Relaxed structures from a DFT study of CH3CHCHC adsorbed on Rh(211)

They can include metastable forms and reference structures, such as a clean host or a free molecule. Learned potentials proposed many of the starting structures, and made any amorphous part.

A slab (C4H5Rh72), relaxed in rev-vdW-DF2 with the first 36 atoms held:
81
Lattice="10.4379 0 0 -2.0876 10.227 0 0 0 25" pbc="T T F"
Rh 9.394 0.852 6
Rh 7.307 2.557 6
Rh 5.219 4.261 6
Rh 3.131 5.966 6
Rh 1.044 7.67 6
Rh -1.044 9.375 6
Rh 3.479 0 6.778
Rh 1.392 1.704 6.778
Rh -0.696 3.409 6.778
Rh 7.654 5.114 6.778
Rh 5.567 6.818 6.778
Rh 3.479 8.523 6.778
Rh 5.915 0.852 7.556
Rh 3.827 2.557 7.556
Rh 1.74 4.261 7.556
Rh -0.348 5.966 7.556
Rh 8.002 7.67 7.556
Rh 5.915 9.375 7.556
Rh 0 0 8.334
Rh 8.35 1.704 8.334
Rh 6.263 3.409 8.334
Rh 4.175 5.114 8.334
Rh 2.088 6.818 8.334
Rh 0 8.523 8.334
Rh 2.436 0.852 9.112
Rh 0.348 2.557 9.112
Rh 8.698 4.261 9.112
Rh 6.611 5.966 9.112
Rh 4.523 7.67 9.112
Rh 2.436 9.375 9.112
Rh 6.959 0 9.89
Rh 4.871 1.704 9.89
Rh 2.783 3.409 9.89
Rh 0.696 5.114 9.89
Rh -1.392 6.818 9.89
Rh 6.959 8.523 9.89
Rh 9.393 0.848 10.642
Rh 5.219 4.236 10.63
Rh 3.121 5.953 10.643
Rh 1.023 7.665 10.636
Rh 7.3 2.539 10.651
Rh -1.058 9.364 10.656
Rh 1.374 1.685 11.403
Rh 9.725 3.386 11.4
Rh 7.637 5.089 11.397
Rh 5.541 6.794 11.412
Rh 3.462 8.495 11.413
Rh 1.373 10.207 11.402
Rh 5.919 0.852 12.18
Rh 3.824 2.569 12.181
Rh 1.724 4.251 12.178
Rh -0.332 5.965 12.177
Rh 8.001 7.674 12.177
Rh 5.919 9.373 12.174
Rh 0.001 -0.001 13.043
Rh 8.349 1.696 13.033
Rh 6.268 3.411 13.026
Rh 0.006 8.521 13.029
Rh 4.195 5.084 13.053
Rh 2.064 6.833 13.083
Rh 2.427 0.864 13.702
Rh 0.329 2.534 13.713
Rh 8.696 4.244 13.692
Rh 6.649 5.951 13.707
Rh 2.415 9.409 13.711
Rh 4.51 7.643 13.844
Rh 4.849 1.663 14.413
Rh 9.02 6.772 14.41
Rh 6.928 8.47 14.414
Rh 4.833 10.177 14.412
Rh 2.772 3.357 14.509
Rh 0.614 5.069 14.454
C 3.317 6.165 14.494
C 2.816 5.402 15.618
H 4.643 4.345 16.055
C 3.559 4.325 16.224
H 1.961 5.819 16.193
C 3.105 3.741 17.535
H 2.009 3.683 17.599
H 3.512 2.732 17.684
H 3.463 4.368 18.372

A slab (C4H5Rh72), relaxed in rev-vdW-DF2 with the first 36 atoms held:
81
Lattice="10.4379 0 0 -2.0876 10.227 0 0 0 25" pbc="T T F"
Rh 9.394 0.852 6
Rh 7.307 2.557 6
Rh 5.219 4.261 6
Rh 3.131 5.966 6
Rh 1.044 7.67 6
Rh -1.044 9.375 6
Rh 3.479 0 6.778
Rh 1.392 1.704 6.778
Rh -0.696 3.409 6.778
Rh 7.654 5.114 6.778
Rh 5.567 6.818 6.778
Rh 3.479 8.523 6.778
Rh 5.915 0.852 7.556
Rh 3.827 2.557 7.556
Rh 1.74 4.261 7.556
Rh -0.348 5.966 7.556
Rh 8.002 7.67 7.556
Rh 5.915 9.375 7.556
Rh 0 0 8.334
Rh 8.35 1.704 8.334
Rh 6.263 3.409 8.334
Rh 4.175 5.114 8.334
Rh 2.088 6.818 8.334
Rh 0 8.523 8.334
Rh 2.436 0.852 9.112
Rh 0.348 2.557 9.112
Rh 8.698 4.261 9.112
Rh 6.611 5.966 9.112
Rh 4.523 7.67 9.112
Rh 2.436 9.375 9.112
Rh 6.959 0 9.89
Rh 4.871 1.704 9.89
Rh 2.783 3.409 9.89
Rh 0.696 5.114 9.89
Rh -1.392 6.818 9.89
Rh 6.959 8.523 9.89
Rh 9.369 0.847 10.63
Rh 5.215 4.26 10.642
Rh 1.043 7.649 10.636
Rh -1.054 9.362 10.643
Rh 7.29 2.547 10.651
Rh 3.124 5.95 10.656
Rh 1.373 1.674 11.412
Rh 9.722 3.388 11.397
Rh 7.636 5.092 11.4
Rh 5.552 6.797 11.403
Rh 3.463 8.5 11.402
Rh 1.368 10.205 11.413
Rh 5.914 0.856 12.18
Rh 3.825 2.561 12.174
Rh 1.744 4.261 12.177
Rh -0.352 5.981 12.177
Rh 7.995 7.653 12.178
Rh 5.927 9.375 12.181
Rh 8.352 1.71 13.026
Rh 6.255 3.406 13.033
Rh 4.174 5.115 13.044
Rh 2.085 6.824 13.029
Rh 10.405 0.013 13.054
Rh 0.019 8.503 13.083
Rh 0.326 2.592 13.707
Rh 8.682 4.255 13.692
Rh 6.593 5.943 13.713
Rh 4.536 7.664 13.702
Rh 2.473 9.362 13.711
Rh 2.411 0.834 13.843
Rh 4.83 1.657 14.412
Rh 2.738 3.368 14.414
Rh 0.656 5.079 14.411
Rh 4.834 10.198 14.413
Rh 9.019 6.729 14.454
Rh 6.909 8.501 14.509
C -0.885 9.597 14.494
C -1.534 8.954 15.618
H 9.598 0.31 16.053
H -0.955 8.198 16.193
C 7.699 9.469 16.222
C 7.212 8.912 17.532
H 7.387 7.829 17.606
H 6.137 9.097 17.669
H 7.739 9.403 18.37

A slab (C4H5Rh72), relaxed in rev-vdW-DF2 with the first 36 atoms held:
81
Lattice="10.4379 0 0 -2.0876 10.227 0 0 0 25" pbc="T T F"
Rh 9.394 0.852 6
Rh 7.307 2.557 6
Rh 5.219 4.261 6
Rh 3.131 5.966 6
Rh 1.044 7.67 6
Rh -1.044 9.375 6
Rh 3.479 0 6.778
Rh 1.392 1.704 6.778
Rh -0.696 3.409 6.778
Rh 7.654 5.114 6.778
Rh 5.567 6.818 6.778
Rh 3.479 8.523 6.778
Rh 5.915 0.852 7.556
Rh 3.827 2.557 7.556
Rh 1.74 4.261 7.556
Rh -0.348 5.966 7.556
Rh 8.002 7.67 7.556
Rh 5.915 9.375 7.556
Rh 0 0 8.334
Rh 8.35 1.704 8.334
Rh 6.263 3.409 8.334
Rh 4.175 5.114 8.334
Rh 2.088 6.818 8.334
Rh 0 8.523 8.334
Rh 2.436 0.852 9.112
Rh 0.348 2.557 9.112
Rh 8.698 4.261 9.112
Rh 6.611 5.966 9.112
Rh 4.523 7.67 9.112
Rh 2.436 9.375 9.112
Rh 6.959 0 9.89
Rh 4.871 1.704 9.89
Rh 2.783 3.409 9.89
Rh 0.696 5.114 9.89
Rh -1.392 6.818 9.89
Rh 6.959 8.523 9.89
Rh 5.211 4.247 10.644
Rh 3.125 5.958 10.632
Rh 1.033 7.661 10.642
Rh 9.385 0.84 10.653
Rh 7.297 2.54 10.654
Rh -1.057 9.363 10.654
Rh 1.372 1.677 11.402
Rh 9.722 3.381 11.402
Rh 7.636 5.093 11.398
Rh 5.539 6.795 11.416
Rh 3.464 8.49 11.419
Rh 1.376 10.204 11.399
Rh 1.728 4.242 12.147
Rh 5.917 0.85 12.179
Rh 3.824 2.558 12.183
Rh -0.346 5.96 12.176
Rh 8.003 7.672 12.174
Rh 5.886 9.341 12.195
Rh -0.001 0.002 13.043
Rh 8.352 1.7 13.044
Rh 6.25 3.408 13.026
Rh 4.166 5.12 13.029
Rh 2.094 6.821 13.018
Rh 0.006 8.514 13.028
Rh 2.425 0.836 13.695
Rh 0.344 2.543 13.706
Rh 8.679 4.237 13.689
Rh 6.647 5.949 13.694
Rh 2.425 9.399 13.701
Rh 4.537 7.637 13.947
Rh 4.822 1.673 14.418
Rh 2.773 3.424 14.446
Rh 0.706 5.095 14.429
Rh 9.037 6.758 14.412
Rh 6.982 8.504 14.417
Rh 4.836 10.224 14.423
C 2.757 5.547 14.591
C 3.305 6.566 15.488
H 5.27 5.748 15.763
C 4.66 6.655 15.905
H 2.579 7.23 15.978
H 6.129 7.803 17.002
C 5.065 7.518 17.069
H 4.465 8.438 17.122
H 4.938 6.963 18.017

A slab (C4H5Rh72), relaxed in rev-vdW-DF2 with the first 36 atoms held:
81
Lattice="10.4379 0 0 -2.0876 10.227 0 0 0 25" pbc="T T F"
Rh 9.394 0.852 6
Rh 7.307 2.557 6
Rh 5.219 4.261 6
Rh 3.131 5.966 6
Rh 1.044 7.67 6
Rh -1.044 9.375 6
Rh 3.479 0 6.778
Rh 1.392 1.704 6.778
Rh -0.696 3.409 6.778
Rh 7.654 5.114 6.778
Rh 5.567 6.818 6.778
Rh 3.479 8.523 6.778
Rh 5.915 0.852 7.556
Rh 3.827 2.557 7.556
Rh 1.74 4.261 7.556
Rh -0.348 5.966 7.556
Rh 8.002 7.67 7.556
Rh 5.915 9.375 7.556
Rh 0 0 8.334
Rh 8.35 1.704 8.334
Rh 6.263 3.409 8.334
Rh 4.175 5.114 8.334
Rh 2.088 6.818 8.334
Rh 0 8.523 8.334
Rh 2.436 0.852 9.112
Rh 0.348 2.557 9.112
Rh 8.698 4.261 9.112
Rh 6.611 5.966 9.112
Rh 4.523 7.67 9.112
Rh 2.436 9.375 9.112
Rh 6.959 0 9.89
Rh 4.871 1.704 9.89
Rh 2.783 3.409 9.89
Rh 0.696 5.114 9.89
Rh -1.392 6.818 9.89
Rh 6.959 8.523 9.89
Rh 7.303 2.555 10.642
Rh 3.127 5.947 10.639
Rh 1.037 7.657 10.643
Rh -1.068 9.37 10.63
Rh 9.378 0.844 10.654
Rh 5.209 4.244 10.652
Rh 1.37 1.681 11.398
Rh 9.727 3.39 11.402
Rh 7.634 5.092 11.401
Rh 5.551 6.793 11.4
Rh 3.454 8.498 11.414
Rh 1.378 10.202 11.406
Rh 5.917 0.852 12.171
Rh 3.827 2.555 12.179
Rh 1.746 4.273 12.183
Rh -0.356 5.954 12.174
Rh 8.016 7.668 12.181
Rh 5.911 9.377 12.179
Rh -0.001 0.001 13.025
Rh 8.34 1.702 13.037
Rh 6.257 3.409 13.039
Rh 4.165 5.118 13.02
Rh -0.025 8.55 13.031
Rh 2.077 6.79 13.116
Rh 2.416 0.883 13.708
Rh 0.334 2.537 13.703
Rh 8.662 4.241 13.71
Rh 6.611 5.957 13.703
Rh 4.561 7.652 13.71
Rh 2.41 9.352 13.84
Rh 4.834 1.655 14.412
Rh 2.762 3.365 14.42
Rh 6.935 8.483 14.413
Rh 4.832 10.174 14.413
Rh 0.615 4.991 14.47
Rh -1.378 6.788 14.459
C 1.176 7.926 14.513
C 0.477 7.326 15.63
H 3.14 6.442 15.886
C 1.01 6.074 16.216
H -0.113 8 16.281
C 2.465 6.006 16.638
H 2.785 4.968 16.827
H 0.339 5.668 16.991
H 2.597 6.568 17.583

A slab (C4H5Rh72), relaxed in rev-vdW-DF2 with the first 36 atoms held:
81
Lattice="10.4379 0 0 -2.0876 10.227 0 0 0 25" pbc="T T F"
Rh 9.394 0.852 6
Rh 7.307 2.557 6
Rh 5.219 4.261 6
Rh 3.131 5.966 6
Rh 1.044 7.67 6
Rh -1.044 9.375 6
Rh 3.479 0 6.778
Rh 1.392 1.704 6.778
Rh -0.696 3.409 6.778
Rh 7.654 5.114 6.778
Rh 5.567 6.818 6.778
Rh 3.479 8.523 6.778
Rh 5.915 0.852 7.556
Rh 3.827 2.557 7.556
Rh 1.74 4.261 7.556
Rh -0.348 5.966 7.556
Rh 8.002 7.67 7.556
Rh 5.915 9.375 7.556
Rh 0 0 8.334
Rh 8.35 1.704 8.334
Rh 6.263 3.409 8.334
Rh 4.175 5.114 8.334
Rh 2.088 6.818 8.334
Rh 0 8.523 8.334
Rh 2.436 0.852 9.112
Rh 0.348 2.557 9.112
Rh 8.698 4.261 9.112
Rh 6.611 5.966 9.112
Rh 4.523 7.67 9.112
Rh 2.436 9.375 9.112
Rh 6.959 0 9.89
Rh 4.871 1.704 9.89
Rh 2.783 3.409 9.89
Rh 0.696 5.114 9.89
Rh -1.392 6.818 9.89
Rh 6.959 8.523 9.89
Rh 9.384 0.839 10.643
Rh 7.282 2.551 10.63
Rh 5.201 4.252 10.649
Rh 3.127 5.964 10.642
Rh -1.045 9.353 10.635
Rh 1.037 7.654 10.656
Rh 1.368 1.683 11.414
Rh 9.724 3.378 11.412
Rh 7.634 5.093 11.396
Rh 5.548 6.798 11.4
Rh 3.464 8.503 11.404
Rh 1.376 10.204 11.402
Rh 5.929 0.851 12.184
Rh 3.827 2.56 12.181
Rh 1.736 4.264 12.175
Rh -0.343 5.966 12.177
Rh 7.999 7.686 12.177
Rh 5.908 9.359 12.178
Rh 6.262 3.413 13.012
Rh 4.168 5.112 13.035
Rh 2.088 6.82 13.044
Rh -0.004 8.529 13.028
Rh 8.317 1.716 13.055
Rh -2.07 10.212 13.08
Rh 2.473 0.839 13.711
Rh 8.677 4.297 13.705
Rh 6.595 5.961 13.688
Rh 4.505 7.647 13.714
Rh 2.45 9.37 13.701
Rh 0.322 2.537 13.851
Rh 4.834 1.678 14.42
Rh 2.742 3.362 14.412
Rh 0.651 5.073 14.414
Rh 9.007 6.782 14.41
C 9.549 1.075 14.503
Rh 6.94 8.429 14.458
Rh 4.819 10.211 14.523
C 8.9 0.365 15.588
H 7.754 2.925 15.776
H 7.401 9.776 16.082
C 7.715 0.809 16.296
C 7.414 2.257 16.582
H 6.333 2.423 16.73
H 7.423 0.132 17.111
H 7.924 2.559 17.516
